Relaxed surfaces of GaAl3O6 (Pc)

Miller indices refer to the conventional cell with roughly a = 7.1 Å, b = 4.8 Å, c = 5.0 Å, beta = 90.2°. A slab's termination, or an adsorbate's site, needn't be the most stable one. Unless it was free, the lattice is the bulk crystal's, which may come from another functional.

A (100) slab (12 Al, 4 Ga and 24 O atoms), relaxed in r2SCAN with the first 18 atoms held:
40
Lattice="4.8415 0 0 0 4.9778 0 0 0 26.8403" pbc="T T F"
O 2.911 1.806 10.626
O 1.931 4.295 10.626
Al 3.638 0.027 10.938
Al 1.204 2.515 10.938
O 0.244 1.1 11.648
O 4.598 3.589 11.648
Al 3.644 2.204 12.459
Al 1.198 4.692 12.459
O 2.941 0.364 12.758
O 1.901 2.853 12.758
O 0.487 0.404 14.082
O 4.354 2.893 14.082
Al 1.215 2.194 14.428
Al 3.626 4.683 14.428
O 2.657 1.117 15.156
O 2.185 3.606 15.156
Ga 3.609 2.485 16.067
Ga 1.233 4.974 16.067
O 0.387 0.639 7.1
O 4.454 3.128 7.1
Al 1.084 2.234 7.478
Al 3.757 4.723 7.478
O 2.656 1.154 7.925
O 2.185 3.643 7.925
Ga 1.226 0.026 8.87
Ga 3.615 2.515 8.87
O 0.597 1.989 9.291
O 4.245 4.478 9.291
O 0.567 1.878 16.42
O 4.274 4.367 16.42
O 2.922 1.728 17.709
O 1.92 4.217 17.709
Al 1.191 2.398 18.129
Al 3.65 4.887 18.129
O 0.257 0.983 18.937
O 4.585 3.471 18.937
Al 3.49 2.08 19.454
Al 1.351 4.569 19.454
O 2.862 0.439 19.837
O 1.979 2.927 19.837

A (010) slab (18 Al, 6 Ga and 36 O atoms), relaxed in r2SCAN:
60
Lattice="4.9778 0 0 -0.0858 7.1123 0 0 0 27.9926" pbc="T T F"
O 1.193 7.001 6.956
O 1.88 2.592 7.293
O 0.459 4.549 7.377
Ga 2.466 0.897 7.821
Al -0.035 6.201 7.911
Al 0.169 2.85 8.026
Al 2.207 4.264 8.059
O 4.42 1.111 8.349
O 3.076 5.895 8.49
O 3.669 3.491 8.957
O 1.178 3.495 9.528
O 2.026 1.061 9.723
O 0.53 5.963 9.661
Ga 0.154 0.8 10.32
Al 2.302 6.309 10.327
Al 2.613 2.763 10.389
Al 4.76 4.331 10.387
O 4.374 2.451 11.091
O 2.953 4.636 11.053
O 3.705 7.015 11.293
O 1.218 7.009 11.815
O 1.902 2.48 12.083
O 0.451 4.613 12.109
Ga 2.657 0.797 12.767
Al 0.121 2.783 12.796
Al 2.296 4.325 12.8
Al 4.79 6.296 12.776
O 4.557 1.07 13.411
O 3.004 5.948 13.503
O 3.681 3.504 13.748
O 1.192 3.504 14.245
O 0.515 5.948 14.49
O 2.068 1.07 14.582
Ga 0.168 0.797 15.226
Al 2.61 2.783 15.196
Al 4.785 4.325 15.193
Al 2.301 6.296 15.217
O 4.391 2.48 15.909
O 2.94 4.613 15.884
O 3.707 7.009 16.178
O 1.216 7.015 16.699
O 1.885 2.451 16.902
O 0.464 4.636 16.94
Al 0.124 2.763 17.603
Al 2.271 4.331 17.606
Ga 2.643 0.8 17.673
Al 4.791 6.309 17.665
O 4.515 1.061 18.27
O 3.019 5.963 18.331
O 3.666 3.495 18.465
O 1.18 3.491 19.036
O 0.587 5.895 19.503
O 1.931 1.111 19.644
Al 4.696 4.264 19.934
Al 2.658 2.85 19.967
Al 2.454 6.201 20.082
Ga 4.955 0.897 20.172
O 2.948 4.549 20.615
O 4.368 2.592 20.7
O 3.682 7.001 21.037

A (100) slab (12 Al, 4 Ga and 24 O atoms), relaxed in r2SCAN with the first 16 atoms held:
40
Lattice="4.8415 0 0 0 4.9778 0 0 0 26.7629" pbc="T T F"
Al 1.215 2.28 10.772
Al 3.626 4.768 10.772
O 2.657 1.203 11.5
O 2.185 3.691 11.5
Ga 1.233 0.082 12.411
Ga 3.609 2.57 12.411
O 0.577 1.985 12.681
O 4.264 4.474 12.681
O 2.911 1.806 14.082
O 1.931 4.295 14.082
Al 3.638 0.027 14.394
Al 1.204 2.515 14.394
O 0.244 1.1 15.104
O 4.598 3.589 15.104
Al 3.644 2.204 15.916
Al 1.198 4.692 15.916
O 2.854 1.77 7.036
O 1.988 4.259 7.036
Al 3.497 0.134 7.407
Al 1.344 2.623 7.407
O 0.247 1.225 7.896
O 4.595 3.714 7.896
Al 3.651 2.32 8.726
Al 1.19 4.809 8.726
O 2.944 0.426 9.164
O 1.898 2.915 9.164
O 0.485 0.501 10.407
O 4.356 2.99 10.407
O 2.934 0.374 16.266
O 1.907 2.863 16.266
O 0.493 0.401 17.522
O 4.348 2.89 17.522
Al 1.235 2.206 17.928
Al 3.607 4.695 17.928
O 2.691 1.142 18.718
O 2.151 3.631 18.718
Ga 1.082 0.018 19.404
Ga 3.76 2.507 19.404
O 0.559 1.765 19.764
O 4.283 4.254 19.764

A (20-1) slab (24 Al, 8 Ga and 48 O atoms), relaxed in r2SCAN with the first 36 atoms held:
80
Lattice="4.8415 0 0 0 12.1654 0 0 0 26.0814" pbc="T T F"
Al 1.198 5.766 10.794
O 4.598 7.135 10.807
Al 1.204 8.422 10.755
O 2.185 1.033 10.881
O 2.941 5.064 10.931
Ga 1.233 11.556 10.942
O 4.354 2.238 11.335
O 0.577 9.854 11.836
O 1.931 7.16 12.049
Al 3.626 0.584 12.101
Al 3.644 3.747 12.249
Al 3.638 6.402 12.211
O 0.244 5.116 12.262
O 2.657 11.179 12.336
O 1.901 3.045 12.386
Ga 3.609 9.537 12.397
O 0.487 0.219 12.79
O 4.264 7.835 13.291
O 2.911 5.141 13.504
Al 1.215 10.731 13.556
Al 1.198 1.728 13.704
O 4.598 3.097 13.717
Al 1.204 4.383 13.666
O 2.941 1.026 13.841
O 2.185 9.16 13.791
Ga 1.233 7.517 13.852
O 4.354 10.365 14.245
O 0.577 5.815 14.746
O 1.931 3.122 14.96
Al 3.626 8.711 15.011
Al 3.638 2.364 15.121
O 0.244 1.078 15.172
O 2.657 7.14 15.246
Al 3.644 11.874 15.159
Ga 3.609 5.498 15.307
O 1.901 11.172 15.296
O 0.898 7.646 6.872
O 1.456 4.545 7.243
O 0.602 10.8 7.176
O 2.602 1.204 7.525
Al 1.178 9.171 7.615
Al 0.98 6.183 7.73
Ga 1.649 2.868 7.783
Al 1.308 0.007 7.915
O 2.904 9.011 8.144
O 4.149 6.022 8.433
O 0.418 1.568 8.57
Al 3.578 7.627 9.198
O 2.127 11.315 9.242
Ga 3.535 1.243 9.302
O 2.812 3.074 9.285
O 0.262 9.06 9.264
Al 3.583 10.223 9.315
Al 3.76 4.601 9.411
O 1.856 6.798 9.388
O 0.564 4.189 9.943
O 4.354 11.786 10.161
O 2.898 9.104 10.643
Al 1.205 2.635 10.747
O 0.414 8.417 15.93
O 4.208 3.86 16.085
O 2.926 1.27 16.441
Ga 1.112 3.486 16.616
O 2.797 9.101 16.598
Al 1.257 10.058 16.644
Al 1.26 0.473 16.748
Al 1.245 6.825 16.666
O 4.595 11.3 16.697
O 2.017 5.096 16.774
O 4.463 6.468 17.441
O 0.753 2.039 17.657
O 1.931 11.267 17.818
Al 3.565 8.172 17.91
Al 3.167 5.375 18.138
O 2.242 7.008 18.271
Al 3.654 11.136 18.313
Ga 3.822 2.041 18.394
O 4.258 9.508 18.728
O 3.409 3.786 18.773
O 3.871 0.467 19.177

A (21-1) slab (30 Al, 10 Ga and 60 O atoms), relaxed in r2SCAN with the first 32 atoms held:
100
Lattice="6.9439 0 0 0.1312 9.8964 0 0 0 26.292" pbc="T T F"
O 4.56 0.435 11.197
O 1.082 2.068 11.187
O 6.271 4.152 11.325
O 4.249 5.628 11.38
O 1.84 7.413 11.629
O 3.671 2.699 11.839
O 0.204 9.575 11.959
O 1.794 4.87 12.067
O 4.35 8.101 12.34
O 6.373 6.592 12.376
O 2.537 0.399 12.704
O 6.015 1.877 12.687
Al 0.848 1.157 12.99
Al 4.327 1.152 12.985
Al 1.112 6.289 13.085
Al 4.594 6.282 13.078
Al 2.669 8.44 13.121
Al 6.158 8.428 13.108
Ga 6.332 3.669 13.229
Ga 2.829 3.691 13.252
O 1.184 2.848 13.691
O 4.65 4.481 13.681
O 2.896 6.565 13.819
O 0.873 8.041 13.875
O 5.409 9.827 14.123
O 0.296 5.112 14.333
O 3.641 2.092 14.453
O 5.363 7.283 14.561
O 0.843 0.618 14.835
O 2.997 9.005 14.871
O 6.105 2.813 15.198
O 2.64 4.29 15.181
O 1.755 0.232 7.13
O 6.817 5.012 7.059
O 5.055 7.332 7.254
O 6.194 1.795 7.359
O 4.234 3.253 7.457
O 2.639 5.37 7.659
Al 6.051 3.646 7.806
Al 0.973 5.963 7.954
Al 0.8 1.323 8.1
Al 4.203 6.141 8.141
Al 4.568 1.582 8.192
O 0.986 7.766 8.189
Ga 6.106 8.463 8.196
Ga 2.691 8.945 8.202
Al 2.688 3.602 8.262
O 4.581 9.631 8.486
O 0.856 3.18 8.677
O 2.844 1.791 8.908
O 5.237 5.058 9.172
O 0.07 0.169 9.366
O 3.465 7.19 9.463
O 5.296 2.462 9.671
O 0.831 5.671 9.836
O 2.837 4.197 9.95
O 6.03 7.836 10.122
O 2.541 9.342 10.141
Al 1.031 3.84 10.542
Al 4.299 8.62 10.52
Al 0.856 8.672 10.527
Al 4.539 3.859 10.608
Al 6.062 5.981 10.631
Ga 2.786 1.278 10.739
Al 2.583 5.99 10.671
Ga 6.219 1.26 10.788
Al 4.396 3.518 15.5
Al 0.947 3.575 15.468
Al 2.606 0.968 15.643
Al 1.211 8.735 15.603
Al 4.685 8.707 15.592
Al 6.118 0.975 15.705
Ga 3.015 6.098 15.712
Ga 6.436 6.109 15.754
O 4.808 5.24 16.171
O 1.286 6.912 16.195
O 4.307 0.531 16.31
O 6.449 9.003 16.343
O 1.756 2.344 16.531
O 3.905 7.451 16.848
O 0.335 4.617 16.931
O 1.988 9.698 17.044
O 4.218 2.927 17.187
O 6.279 1.616 17.606
O 2.78 5.104 17.889
Al 1.184 6.115 17.932
Al 4.466 1.181 17.981
Al 2.61 3.222 18.015
Al 4.626 5.68 17.959
O 6.28 6.778 17.981
Al 6.432 3.451 18.152
Ga 2.996 8.558 18.216
Al 1.119 1.171 18.421
Ga 6.401 8.639 18.378
O 4.653 9.333 18.681
O 2.923 1.54 18.762
O 1.007 2.999 18.908
O 1.883 7.363 18.92
O 5.348 4.492 18.976
O 0.523 9.741 19.282
